Relaxed structures: Pbcn W2C(010) on I4/mmm Ba4Sb2O(101)

4 cells of W2C(010) on 2 of Ba4Sb2O(101), with [001] along [010]; the film is strained by +1.1% and +0.8% in the plane and −0.9% along its normal. The learned potential PET-MAD placed the film on the substrate, for up to three pairs of terminations. DFT then relaxed up to 6 Å on each side of the interface, with the rest of the substrate held and the rest of the film rigid, and the same atoms of each slab alone.

The interface (40 Ba, 32 C, 10 O, 20 Sb and 64 W atoms), relaxed in r2SCAN+rVV10:
166
Lattice="5.2513 0 0 0 18.9721 0 0 0 50.4" pbc="T T F"
Ba 2.62 7.097 6.984
Ba 5.246 16.583 6.984
O 5.246 7.791 7.225
O 2.62 17.277 7.225
Ba 2.62 0.591 8.154
Ba 5.245 10.077 8.154
Sb 2.629 4.114 8.881
Sb 0.004 13.6 8.881
Ba 0.001 6.334 9.412
Ba 2.626 15.82 9.412
Sb 2.62 8.915 10.154
Sb 5.245 18.401 10.154
Ba 0.002 2.838 11.167
Ba 2.627 12.324 11.167
O 0 5.814 12.008
Ba 2.626 5.814 12.008
Ba 0 15.3 12.008
O 2.626 15.3 12.008
Ba 0 8.801 12.868
Ba 2.626 18.287 12.868
Sb 2.626 2.677 13.836
Sb 0 12.163 13.836
Ba 0 5.087 14.531
Ba 2.626 14.573 14.531
Sb 2.626 7.497 15.225
Sb 0 16.984 15.225
Ba 0 1.374 16.194
Ba 2.626 10.86 16.194
O 0 4.361 17.054
Ba 2.626 4.361 17.054
Ba 0 13.846 17.054
O 2.626 13.846 17.054
Ba 0 7.347 17.914
Ba 2.626 16.833 17.914
Sb 2.626 1.223 18.883
Sb 0 10.71 18.883
Ba 0 3.634 19.577
Ba 2.626 13.12 19.577
Sb 2.626 6.044 20.271
Sb 0 15.53 20.271
Ba 2.626 9.406 21.24
Ba 0 18.892 21.24
O 0 2.907 22.1
Ba 2.626 2.907 22.1
Ba 0 12.393 22.1
O 2.626 12.393 22.1
Ba 0 5.894 22.96
Ba 2.626 15.38 22.96
Sb 0 9.256 23.929
Sb 2.626 18.742 23.929
Ba 0 2.18 24.623
Ba 2.626 11.666 24.623
Sb 2.626 4.59 25.317
Sb 0 14.077 25.317
Ba 0.15 17.459 26.148
Ba 2.5 7.93 26.194
O 0.157 1.753 27.23
O 2.414 11.29 27.192
Ba 2.763 1.452 27.345
Ba 5.052 10.902 27.253
Ba 2.663 13.829 27.672
Ba 0.032 4.308 27.811
Sb 5.031 7.78 28.611
Sb 2.996 17.277 28.639
Ba 0.357 0.368 30.112
Ba 1.814 10.319 30.135
Ba 0.554 15.56 30.241
Ba 2.376 6.452 30.468
Sb 3.496 3.015 30.718
Sb 4.17 12.653 30.66
C 1.184 0.775 32.748
C 1.121 5.462 32.774
C 1.229 10.188 32.8
C 1.163 14.953 32.819
W 4.878 11.451 33.029
W 2.778 13.721 32.989
W 4.792 2.002 33.054
W 2.747 4.21 33.073
W 4.774 6.729 33.126
W 2.791 18.47 33.071
W 2.822 8.918 33.186
W 4.803 16.253 33.2
C 3.802 0.75 34.307
W 2.044 1.99 34.329
W 0.258 4.212 34.326
C 3.764 5.455 34.337
W 2.037 6.71 34.322
W 0.288 8.964 34.318
C 3.836 10.261 34.333
W 2.103 11.509 34.299
W 0.285 13.686 34.328
C 3.774 14.888 34.314
W 2.087 16.234 34.292
W 0.296 18.477 34.29
W 4.655 1.854 35.925
C 1.158 3.105 35.881
W 2.914 4.353 35.944
W 4.655 6.586 35.92
C 1.166 7.844 35.877
W 2.926 9.118 35.931
W 4.68 11.343 35.935
C 1.185 12.583 35.875
W 2.928 13.836 35.928
W 4.661 16.075 35.907
C 1.171 17.341 35.857
W 2.937 18.59 35.901
C 3.795 17.335 37.349
W 2.041 1.881 37.364
C 3.794 3.098 37.362
W 0.291 4.322 37.373
W 2.04 6.633 37.374
C 3.792 7.848 37.354
W 0.296 9.061 37.373
W 2.05 11.368 37.368
C 3.797 12.592 37.362
W 0.298 13.812 37.363
W 2.044 16.12 37.362
W 0.299 18.546 37.362
C 1.169 0.733 38.906
W 4.678 1.96 38.908
W 2.912 4.25 38.904
C 1.169 5.476 38.906
W 4.678 6.703 38.908
W 2.912 8.993 38.904
C 1.169 10.219 38.906
W 4.678 11.446 38.908
W 2.912 13.737 38.904
C 1.169 14.962 38.906
W 4.678 16.189 38.908
W 2.912 18.48 38.904
C 3.796 0.732 40.371
W 2.038 1.962 40.362
W 0.3 4.244 40.36
C 3.796 5.475 40.371
W 2.038 6.705 40.362
W 0.3 8.987 40.36
C 3.796 10.218 40.371
W 2.038 11.448 40.362
W 0.3 13.73 40.36
C 3.796 14.961 40.371
W 2.038 16.191 40.362
W 0.3 18.473 40.36
C 1.172 3.105 41.937
C 1.172 7.848 41.937
C 1.172 12.591 41.937
C 1.172 17.334 41.937
W 4.708 1.817 41.955
W 2.889 4.387 41.952
W 4.708 6.56 41.955
W 2.889 9.13 41.952
W 4.708 11.303 41.955
W 2.889 13.873 41.952
W 4.708 16.046 41.955
W 2.889 18.616 41.952
W 2.225 1.846 43.149
W 2.225 6.589 43.149
W 2.225 11.332 43.149
W 2.225 16.075 43.149
W 0.122 4.36 43.152
W 0.122 9.103 43.152
W 0.122 13.846 43.152
W 0.122 18.59 43.152
C 3.795 3.106 43.476
C 3.795 7.849 43.476
C 3.795 12.592 43.476
C 3.795 17.335 43.476

The strained slab of Pbcn W2C(010) alone (32 C and 64 W atoms), relaxed in r2SCAN+rVV10:
96
Lattice="5.2513 0 0 0 18.9721 0 0 0 24" pbc="T T F"
C 1.173 0.718 6.659
C 1.173 5.461 6.659
C 1.173 10.204 6.659
C 1.173 14.947 6.659
W 4.848 1.985 6.983
W 2.749 4.195 6.983
W 4.848 6.728 6.983
W 2.749 8.938 6.983
W 4.848 11.471 6.983
W 2.749 13.681 6.983
W 4.848 16.214 6.983
W 2.749 18.424 6.983
C 3.799 0.718 8.164
W 2.075 1.995 8.164
W 0.271 4.184 8.164
C 3.799 5.461 8.164
W 2.075 6.739 8.164
W 0.271 8.927 8.164
C 3.799 10.204 8.164
W 2.075 11.482 8.164
W 0.271 13.67 8.164
C 3.799 14.947 8.164
W 2.075 16.225 8.164
W 0.271 18.413 8.164
C 1.173 3.09 9.732
C 1.173 7.833 9.731
C 1.173 12.576 9.732
C 1.173 17.319 9.731
W 4.65 1.836 9.775
W 2.947 4.344 9.775
W 4.65 6.579 9.775
W 2.947 9.087 9.775
W 4.65 11.322 9.775
W 2.947 13.83 9.775
W 4.65 16.065 9.775
W 2.947 18.573 9.775
W 2.042 1.876 11.233
C 3.799 3.089 11.222
W 0.304 4.303 11.234
W 2.042 6.619 11.233
C 3.799 7.832 11.222
W 0.304 9.046 11.234
W 2.042 11.362 11.233
C 3.799 12.575 11.222
W 0.304 13.789 11.234
W 2.042 16.105 11.233
C 3.799 17.318 11.222
W 0.304 18.532 11.234
C 1.172 0.719 12.769
W 4.681 1.945 12.771
W 2.916 4.236 12.767
C 1.172 5.462 12.769
W 4.681 6.688 12.771
W 2.916 8.979 12.767
C 1.172 10.205 12.769
W 4.681 11.431 12.771
W 2.916 13.722 12.767
C 1.172 14.948 12.769
W 4.681 16.174 12.771
W 2.916 18.465 12.767
C 3.799 0.717 14.233
W 2.042 1.947 14.225
W 0.304 4.23 14.223
C 3.799 5.46 14.233
W 2.042 6.69 14.225
W 0.304 8.973 14.223
C 3.799 10.203 14.233
W 2.042 11.433 14.225
W 0.304 13.716 14.223
C 3.799 14.946 14.233
W 2.042 16.177 14.225
W 0.304 18.459 14.223
W 4.711 1.803 15.817
C 1.175 3.091 15.8
W 2.892 4.373 15.814
W 4.711 6.546 15.817
C 1.175 7.834 15.8
W 2.892 9.116 15.814
W 4.711 11.289 15.817
C 1.175 12.577 15.8
W 2.892 13.859 15.814
W 4.711 16.032 15.817
C 1.175 17.32 15.8
W 2.892 18.602 15.814
W 2.228 1.832 17.011
W 0.125 4.346 17.014
W 2.228 6.575 17.011
W 0.125 9.089 17.014
W 2.228 11.318 17.011
W 0.125 13.832 17.014
W 2.228 16.061 17.011
W 0.125 18.575 17.014
C 3.799 3.091 17.339
C 3.799 7.834 17.339
C 3.799 12.578 17.339
C 3.799 17.32 17.339

The interface (40 Ba, 32 C, 10 O, 20 Sb and 64 W atoms), relaxed in r2SCAN+rVV10:
166
Lattice="5.2513 0 0 0 18.9721 0 0 0 50.4" pbc="T T F"
Ba 2.62 7.097 6.955
Ba 5.246 16.583 6.955
O 5.246 7.791 7.196
O 2.62 17.277 7.196
Ba 2.62 0.591 8.125
Ba 5.245 10.077 8.125
Sb 2.629 4.114 8.851
Sb 0.004 13.6 8.851
Ba 0.001 6.334 9.382
Ba 2.626 15.82 9.382
Sb 2.62 8.915 10.125
Sb 5.245 18.401 10.125
Ba 0.002 2.838 11.138
Ba 2.627 12.324 11.138
O 0 5.814 11.979
Ba 2.626 5.814 11.979
Ba 0 15.3 11.979
O 2.626 15.3 11.979
Ba 0 8.801 12.839
Ba 2.626 18.287 12.839
Sb 2.626 2.677 13.807
Sb 0 12.163 13.807
Ba 0 5.087 14.502
Ba 2.626 14.573 14.502
Sb 2.626 7.497 15.196
Sb 0 16.984 15.196
Ba 0 1.374 16.164
Ba 2.626 10.86 16.164
O 0 4.361 17.025
Ba 2.626 4.361 17.025
Ba 0 13.846 17.025
O 2.626 13.846 17.025
Ba 0 7.347 17.885
Ba 2.626 16.833 17.885
Sb 2.626 1.223 18.853
Sb 0 10.71 18.853
Ba 0 3.634 19.548
Ba 2.626 13.12 19.548
Sb 2.626 6.044 20.242
Sb 0 15.53 20.242
Ba 2.626 9.406 21.21
Ba 0 18.892 21.21
O 0 2.907 22.071
Ba 2.626 2.907 22.071
Ba 0 12.393 22.071
O 2.626 12.393 22.071
Ba 0 5.894 22.931
Ba 2.626 15.38 22.931
Sb 0 9.256 23.899
Sb 2.626 18.742 23.899
Ba 0 2.18 24.594
Ba 2.626 11.666 24.594
Sb 2.626 4.59 25.288
Sb 0 14.077 25.288
Ba 5.038 17.381 26.098
Ba 2.806 7.927 26.178
Ba 2.439 1.462 27.191
Ba 0.204 10.926 27.249
O 2.83 11.352 27.196
O 5.039 1.819 27.258
Ba 2.592 13.859 27.747
Ba 5.242 4.371 27.805
Sb 0.346 7.806 28.591
Sb 2.124 17.323 28.568
Ba 4.738 0.572 29.854
Ba 3.387 10.391 30.131
Ba 3.081 6.515 30.541
Ba 4.482 15.925 30.511
Sb 1.793 2.914 30.685
Sb 0.93 12.675 30.739
C 4.292 0.444 32.69
C 4.245 9.836 32.734
C 4.266 5.146 32.757
W 0.792 1.479 32.937
W 0.71 10.94 32.936
W 2.508 13.584 32.907
C 4.264 14.592 32.852
W 2.531 4.109 32.988
W 2.549 18.436 33.035
W 0.752 6.119 33.11
W 2.482 8.935 33.123
W 0.795 15.575 33.198
C 1.614 12.268 34.319
W 5.151 18.223 34.337
W 3.378 1.583 34.392
C 1.641 2.784 34.355
W 5.153 3.983 34.407
W 3.359 6.33 34.395
C 1.598 7.526 34.408
W 5.117 8.75 34.417
W 3.344 11.097 34.37
W 5.131 13.43 34.441
W 3.39 15.826 34.401
C 1.664 17.062 34.366
W 0.729 1.56 35.855
C 4.262 2.777 35.894
W 2.539 3.989 35.885
W 0.722 6.313 35.901
C 4.245 7.52 35.899
W 2.519 8.732 35.902
W 0.72 11.041 35.868
C 4.24 12.241 35.908
W 2.523 13.474 35.857
W 0.761 15.83 35.9
C 4.267 17.036 35.88
W 2.533 18.237 35.879
C 1.624 0.416 37.425
W 3.365 1.611 37.395
W 5.146 3.947 37.401
C 1.634 5.148 37.431
W 3.362 6.355 37.405
W 5.14 8.701 37.397
C 1.619 9.902 37.43
W 3.355 11.1 37.403
W 5.147 13.438 37.391
C 1.641 14.632 37.425
W 3.373 15.842 37.387
W 5.147 18.189 37.393
C 4.253 0.41 38.879
W 0.737 1.634 38.902
W 2.519 3.929 38.905
C 4.253 5.153 38.879
W 0.737 6.377 38.902
W 2.519 8.672 38.905
C 4.253 9.896 38.879
W 0.737 11.12 38.902
W 2.519 13.415 38.905
C 4.253 14.639 38.879
W 0.737 15.863 38.902
W 2.519 18.159 38.905
W 3.369 1.568 40.404
C 1.627 2.781 40.413
W 5.136 3.993 40.407
W 3.369 6.311 40.404
C 1.627 7.524 40.413
W 5.136 8.736 40.407
W 3.369 11.054 40.404
C 1.627 12.267 40.413
W 5.136 13.479 40.407
W 3.369 15.797 40.404
C 1.627 17.01 40.413
W 5.136 18.222 40.407
W 0.731 1.586 41.914
C 4.253 2.779 41.927
W 2.527 3.974 41.913
W 0.731 6.329 41.914
C 4.253 7.522 41.927
W 2.527 8.717 41.913
W 0.731 11.072 41.914
C 4.253 12.265 41.927
W 2.527 13.46 41.913
W 0.731 15.815 41.914
C 4.253 17.008 41.927
W 2.527 18.203 41.913
W 3.338 1.391 43.233
W 5.172 4.17 43.234
W 3.338 6.134 43.233
W 5.172 8.913 43.234
W 3.338 10.877 43.233
W 5.172 13.656 43.234
W 3.338 15.62 43.233
W 5.172 18.399 43.234
C 1.629 0.409 43.523
C 1.629 5.152 43.523
C 1.629 9.895 43.523
C 1.629 14.638 43.523

The strained slab of Pbcn W2C(010) alone (32 C and 64 W atoms), relaxed in r2SCAN+rVV10:
96
Lattice="5.2513 0 0 0 18.9721 0 0 0 24" pbc="T T F"
C 4.237 0.415 6.592
C 4.237 5.158 6.592
C 4.237 9.901 6.592
C 4.237 14.644 6.592
W 0.729 1.347 6.865
W 2.494 4.227 6.865
W 0.728 6.09 6.865
W 2.494 8.97 6.865
W 0.728 10.833 6.865
W 2.494 13.713 6.865
W 0.728 15.575 6.865
W 2.495 18.456 6.865
C 1.611 2.787 8.159
C 1.611 7.53 8.158
C 1.611 12.273 8.159
C 1.611 17.016 8.158
W 3.32 1.554 8.271
W 5.154 4.02 8.272
W 3.32 6.297 8.271
W 5.154 8.763 8.272
W 3.32 11.04 8.271
W 5.154 13.506 8.272
W 3.32 15.783 8.272
W 5.154 18.249 8.272
W 0.718 1.583 9.724
C 4.237 2.787 9.726
W 2.504 3.991 9.723
W 0.718 6.326 9.724
C 4.237 7.53 9.726
W 2.504 8.734 9.723
W 0.718 11.069 9.724
C 4.237 12.273 9.726
W 2.504 13.477 9.723
W 0.719 15.812 9.724
C 4.237 17.016 9.726
W 2.504 18.22 9.723
W 3.341 1.624 11.244
W 5.132 3.95 11.245
W 3.341 6.367 11.244
W 5.132 8.694 11.245
W 3.341 11.11 11.244
W 5.132 13.437 11.245
W 3.341 15.853 11.244
W 5.132 18.18 11.245
C 1.611 0.415 11.267
C 1.611 5.158 11.267
C 1.611 9.901 11.267
C 1.611 14.644 11.267
C 4.237 0.416 12.723
W 0.72 1.639 12.746
W 2.502 3.935 12.748
C 4.237 5.159 12.723
W 0.72 6.382 12.746
W 2.502 8.678 12.748
C 4.237 9.902 12.723
W 0.72 11.125 12.746
W 2.502 13.421 12.748
C 4.237 14.645 12.723
W 0.72 15.868 12.746
W 2.502 18.164 12.748
W 3.353 1.573 14.247
W 3.353 6.316 14.247
W 3.353 11.059 14.247
W 3.353 15.802 14.247
C 1.61 2.787 14.256
W 5.12 3.998 14.251
C 1.61 7.53 14.256
W 5.12 8.742 14.251
C 1.61 12.273 14.256
W 5.12 13.485 14.251
C 1.61 17.016 14.256
W 5.12 18.228 14.251
W 0.714 1.592 15.758
C 4.236 2.784 15.77
W 2.511 3.979 15.756
W 0.714 6.335 15.758
C 4.236 7.527 15.77
W 2.511 8.722 15.756
W 0.714 11.078 15.758
C 4.236 12.271 15.77
W 2.511 13.466 15.756
W 0.714 15.821 15.758
C 4.236 17.014 15.77
W 2.511 18.209 15.756
W 3.321 1.397 17.077
W 5.156 4.176 17.077
W 3.321 6.14 17.077
W 5.156 8.919 17.077
W 3.321 10.883 17.077
W 5.156 13.662 17.077
W 3.321 15.626 17.077
W 5.156 18.405 17.077
C 1.613 0.414 17.367
C 1.613 5.157 17.367
C 1.613 9.9 17.367
C 1.613 14.643 17.367

The interface (40 Ba, 32 C, 10 O, 20 Sb and 64 W atoms), relaxed in r2SCAN+rVV10:
166
Lattice="5.2513 0 0 0 18.9721 0 0 0 50.4" pbc="T T F"
Ba 2.621 0.869 6.905
Ba 5.246 10.355 6.905
Sb 2.624 3.951 7.82
Sb 5.249 13.438 7.82
Ba 5.248 6.231 7.937
Ba 2.622 15.717 7.937
Sb 2.619 8.864 8.629
Sb 5.244 18.35 8.629
Ba 5.248 2.645 9.93
Ba 2.622 12.131 9.93
O 5.248 6.107 10.54
O 2.623 15.593 10.54
Ba 2.623 5.836 10.652
Ba 5.249 15.322 10.652
Ba 5.25 8.694 11.409
Ba 2.624 18.18 11.409
Sb 2.626 2.677 12.462
Sb 0 12.163 12.462
Ba 0 5.087 13.156
Ba 2.626 14.573 13.156
Sb 2.626 7.497 13.85
Sb 0 16.984 13.85
Ba 0 1.374 14.819
Ba 2.626 10.86 14.819
O 0 4.361 15.679
Ba 2.626 4.361 15.679
Ba 0 13.846 15.679
O 2.626 13.846 15.679
Ba 0 7.347 16.539
Ba 2.626 16.833 16.539
Sb 2.626 1.223 17.508
Sb 0 10.71 17.508
Ba 0 3.634 18.202
Ba 2.626 13.12 18.202
Sb 2.626 6.044 18.896
Sb 0 15.53 18.896
Ba 2.626 9.406 19.865
Ba 0 18.892 19.865
O 0 2.907 20.725
Ba 2.626 2.907 20.725
Ba 0 12.393 20.725
O 2.626 12.393 20.725
Ba 0 5.894 21.586
Ba 2.626 15.38 21.586
Sb 0 9.256 22.554
Sb 2.626 18.742 22.554
Ba 0 2.18 23.248
Ba 2.626 11.666 23.248
Sb 2.626 4.59 23.943
Sb 0 14.077 23.943
Ba 2.626 7.953 24.911
Ba 0 17.439 24.911
O 0 1.454 25.771
Ba 2.626 1.454 25.771
Ba 0 10.939 25.771
O 2.626 10.939 25.771
Ba 0.018 4.593 26.521
Ba 2.611 14.001 26.625
Sb 5.221 7.864 27.67
Sb 2.622 17.414 27.79
Ba 0.099 0.97 28.276
Ba 2.558 10.394 28.334
Sb 2.662 3.378 28.548
Sb 5.246 12.648 28.816
Ba 5.104 15.885 29.908
Ba 2.73 6.325 30.178
Ba 2.908 0.955 30.718
Ba 5.042 9.438 30.673
O 2.348 8.928 31.042
O 0.34 0.837 31.149
C 3.888 2.617 32.844
C 4.071 7.299 32.764
C 3.976 12.079 32.838
C 4.065 16.81 32.804
W 2.413 8.572 32.937
W 0.265 1.354 32.95
W 2.388 13.36 33.13
W 2.296 3.872 33.152
W 0.406 6.073 33.156
W 0.387 15.562 33.224
W 2.462 17.993 33.197
W 0.316 10.868 33.259
C 1.307 2.571 34.348
W 4.826 3.821 34.342
W 3.112 6.106 34.318
C 1.388 7.387 34.344
W 4.876 8.603 34.32
W 3.061 10.799 34.349
W 3.044 1.329 34.359
C 1.385 12.146 34.394
W 4.866 13.356 34.358
W 3.11 15.536 34.351
C 1.374 16.835 34.429
W 4.904 18.128 34.373
C 3.976 0.241 35.92
W 2.218 3.72 35.947
C 3.979 4.986 35.89
W 0.489 6.244 35.948
W 2.225 8.475 35.945
C 3.989 9.708 35.902
C 3.994 14.459 35.933
W 0.485 1.478 35.952
W 0.495 10.974 35.973
W 2.234 13.213 35.981
W 0.488 15.721 35.996
W 2.239 17.952 35.991
C 1.367 0.242 37.406
W 3.108 1.467 37.409
W 4.846 3.777 37.41
C 1.357 4.981 37.387
W 3.119 6.182 37.409
W 4.853 8.498 37.406
C 1.358 9.707 37.4
W 3.107 10.93 37.41
W 4.863 13.235 37.418
C 1.361 14.461 37.411
W 3.119 15.684 37.417
W 4.862 18 37.417
W 0.477 1.381 38.947
C 3.985 2.607 38.95
W 0.477 6.124 38.947
C 3.985 7.35 38.95
W 0.477 10.867 38.947
C 3.985 12.093 38.95
W 0.477 15.61 38.947
C 3.985 16.836 38.95
W 2.243 3.833 38.952
W 2.243 8.576 38.952
W 2.243 13.319 38.952
W 2.243 18.062 38.952
W 3.117 1.375 40.404
C 1.361 2.605 40.414
W 4.854 3.835 40.405
W 3.117 6.118 40.404
C 1.361 7.348 40.414
W 4.854 8.578 40.405
W 3.117 10.861 40.404
C 1.361 12.091 40.414
W 4.854 13.321 40.405
W 3.117 15.604 40.404
C 1.361 16.834 40.414
W 4.854 18.064 40.405
C 3.988 0.236 41.98
W 0.454 1.518 41.995
W 2.273 3.691 41.998
C 3.988 4.979 41.98
W 0.454 6.261 41.995
W 2.273 8.434 41.998
C 3.988 9.722 41.98
W 0.454 11.004 41.995
W 2.273 13.177 41.998
C 3.988 14.465 41.98
W 0.454 15.747 41.995
W 2.273 17.92 41.998
W 2.938 1.491 43.195
W 5.041 3.719 43.192
W 2.938 6.234 43.195
W 5.041 8.463 43.192
W 2.938 10.977 43.195
W 5.041 13.206 43.192
W 2.938 15.72 43.195
W 5.041 17.949 43.192
C 1.361 0.236 43.519
C 1.361 4.979 43.519
C 1.361 9.722 43.519
C 1.361 14.465 43.519
